Relaxed crystal structures

Mo15N16 (Cm), relaxed in r2SCAN:
{"group": "Cm", "cell": {"a": 9.996, "b": 11.422, "c": 7.471, "beta": 131.95}, "sites": [["Mo", "2a", 0, 0, 0], ["Mo", "2a", 0.2393, 0, 0.5288], ["Mo", "2a", 0.5314, 0, 0.0478], ["Mo", "4b", 0.0129, 0.1293, 0.5221], ["Mo", "4b", 0.0169, 0.3685, 0.5208], ["Mo", "4b", 0.0196, 0.2462, 0.025], ["Mo", "4b", 0.2386, 0.1207, 0.0237], ["Mo", "4b", 0.2394, 0.3791, 0.02], ["Mo", "4b", 0.2403, 0.2486, 0.5243], ["N", "2a", 0.0433, 0, 0.761], ["N", "2a", 0.4536, 0, 0.2621], ["N", "2a", 0.5339, 0, 0.7536], ["N", "2a", 0.9542, 0, 0.2618], ["N", "4b", 0.0355, 0.2506, 0.7574], ["N", "4b", 0.2153, 0.371, 0.2828], ["N", "4b", 0.2206, 0.1238, 0.2909], ["N", "4b", 0.2955, 0.3764, 0.7765], ["N", "4b", 0.3034, 0.1258, 0.7933], ["N", "4b", 0.4531, 0.2513, 0.2535]]}

Ta3Mo2Bi2 (I4/mmm), relaxed in r2SCAN:
{"group": "I4/mmm", "cell": {"a": 3.322, "c": 26.906}, "sites": [["Ta", "2a", 0, 0, 0], ["Mo", "4e", 0, 0, 0.4402], ["Ta", "4e", 0, 0, 0.1117], ["Bi", "4e", 0, 0, 0.314]]}

Ta2MoPb (P4/nmm), relaxed in r2SCAN:
{"group": "P4/nmm", "origin": 2, "cell": {"a": 3.264, "c": 15.482}, "sites": [["Ta", "2c", 0.25, 0.25, 0.059], ["Mo", "2c", 0.25, 0.25, 0.8412], ["Ta", "2c", 0.25, 0.25, 0.2534], ["Pb", "2c", 0.25, 0.25, 0.6058]]}

Ta2MoSn (P4/nmm), relaxed in r2SCAN:
{"group": "P4/nmm", "origin": 2, "cell": {"a": 3.296, "c": 13.966}, "sites": [["Ta", "2c", 0.25, 0.25, 0.0631], ["Mo", "2c", 0.25, 0.25, 0.8258], ["Ta", "2c", 0.25, 0.25, 0.2807], ["Sn", "2c", 0.25, 0.25, 0.5911]]}

Ta3Mo2Sb2 (I4/mmm), relaxed in r2SCAN:
{"group": "I4/mmm", "cell": {"a": 3.301, "c": 26.086}, "sites": [["Ta", "2a", 0, 0, 0], ["Mo", "4e", 0, 0, 0.4382], ["Ta", "4e", 0, 0, 0.1165], ["Sb", "4e", 0, 0, 0.3131]]}

Ta3Mo2Bi2 (P4/mmm), relaxed in r2SCAN:
{"group": "P4/mmm", "cell": {"a": 3.325, "c": 13.895}, "sites": [["Ta", "1a", 0, 0, 0], ["Mo", "2h", 0.5, 0.5, 0.1158], ["Ta", "2g", 0, 0, 0.2162], ["Bi", "2h", 0.5, 0.5, 0.3593]]}

Nb2MoIn (P4/nmm), relaxed in r2SCAN:
{"group": "P4/nmm", "origin": 2, "cell": {"a": 3.247, "c": 14.272}, "sites": [["Nb", "2c", 0.25, 0.25, 0.0637], ["Mo", "2c", 0.25, 0.25, 0.8282], ["Nb", "2c", 0.25, 0.25, 0.2794], ["In", "2c", 0.25, 0.25, 0.5884]]}

HfTaMoPb (C2/m), relaxed in r2SCAN:
{"group": "C2/m", "cell": {"a": 4.672, "b": 4.664, "c": 15.759, "beta": 97.82}, "sites": [["Hf", "4i", 0.1085, 0, 0.2441], ["Ta", "4i", 0.2222, 0, 0.4433], ["Mo", "4i", 0.3331, 0, 0.6528], ["Pb", "4i", 0.4578, 0, 0.899]]}

HfTaMoPb (C2/m), relaxed in PBEsol:
{"group": "C2/m", "cell": {"a": 4.624, "b": 4.626, "c": 15.679, "beta": 98.17}, "sites": [["Hf", "4i", 0.1149, 0, 0.2436], ["Ta", "4i", 0.2217, 0, 0.4435], ["Mo", "4i", 0.3298, 0, 0.6526], ["Pb", "4i", 0.4548, 0, 0.8998]]}

HfTaMoBi (I4/mmm), relaxed in PBEsol:
{"group": "I4/mmm", "cell": {"a": 3.311, "c": 31.449}, "sites": [["Bi", "4e", 0, 0, 0.0577], ["Hf", "4e", 0, 0, 0.3744], ["Mo", "4e", 0, 0, 0.1751], ["Ta", "4e", 0, 0, 0.2775]]}

Hf4Ta2Mo4Pb3 (P4/mmm), relaxed in r2SCAN:
{"group": "P4/mmm", "cell": {"a": 3.36, "c": 23.726}, "sites": [["Pb", "1a", 0, 0, 0], ["Hf", "2h", 0.5, 0.5, 0.0828], ["Mo", "2g", 0, 0, 0.1454], ["Ta", "2h", 0.5, 0.5, 0.2123], ["Mo", "2g", 0, 0, 0.2779], ["Hf", "2h", 0.5, 0.5, 0.3424], ["Pb", "2g", 0, 0, 0.4333]]}

HfTiTa2Mo2Pb2 (Cmmm), relaxed in PBEsol:
{"group": "Cmmm", "cell": {"a": 4.6, "b": 30.406, "c": 4.603}, "sites": [["Hf", "4i", 0, 0.12, 0], ["Ti", "4j", 0, 0.3762, 0.5], ["Pb", "4j", 0, 0.0514, 0.5], ["Pb", "4i", 0, 0.4485, 0], ["Mo", "4j", 0, 0.1715, 0.5], ["Mo", "4i", 0, 0.3286, 0], ["Ta", "4i", 0, 0.2212, 0], ["Ta", "4j", 0, 0.2788, 0.5]]}

Nb2MoIn (I4/mmm), relaxed in r2SCAN:
{"group": "I4/mmm", "cell": {"a": 3.236, "c": 29.625}, "sites": [["In", "4e", 0, 0, 0.05], ["Nb", "4e", 0, 0, 0.3849], ["Mo", "4e", 0, 0, 0.1672], ["Nb", "4e", 0, 0, 0.2809]]}

TiMo2In2C2 (P63/mmc), relaxed in PBEsol:
{"group": "P6_3/mmc", "cell": {"a": 3.054, "c": 24.594}, "sites": [["Ti", "2a", 0, 0, 0], ["Mo", "4f", "1/3", "2/3", 0.0979], ["C", "4f", "1/3", "2/3", 0.5514], ["In", "4e", 0, 0, 0.1928]]}

TiMo2In2C2 (P63/mmc), relaxed in r2SCAN:
{"group": "P6_3/mmc", "cell": {"a": 3.079, "c": 24.721}, "sites": [["Ti", "2a", 0, 0, 0], ["Mo", "4f", "1/3", "2/3", 0.098], ["C", "4f", "1/3", "2/3", 0.5516], ["In", "4e", 0, 0, 0.1927]]}

TiMo2In2C2 (P3m1), relaxed in r2SCAN:
{"group": "P3m1", "cell": {"a": 3.122, "c": 12.283}, "sites": [["Mo", "1a", 0, 0, 0], ["C", "1c", "2/3", "1/3", 0.1102], ["C", "1c", "2/3", "1/3", 0.8947], ["Ti", "1b", "1/3", "2/3", 0.1916], ["Mo", "1b", "1/3", "2/3", 0.8064], ["In", "1a", 0, 0, 0.3862], ["In", "1a", 0, 0, 0.6165]]}
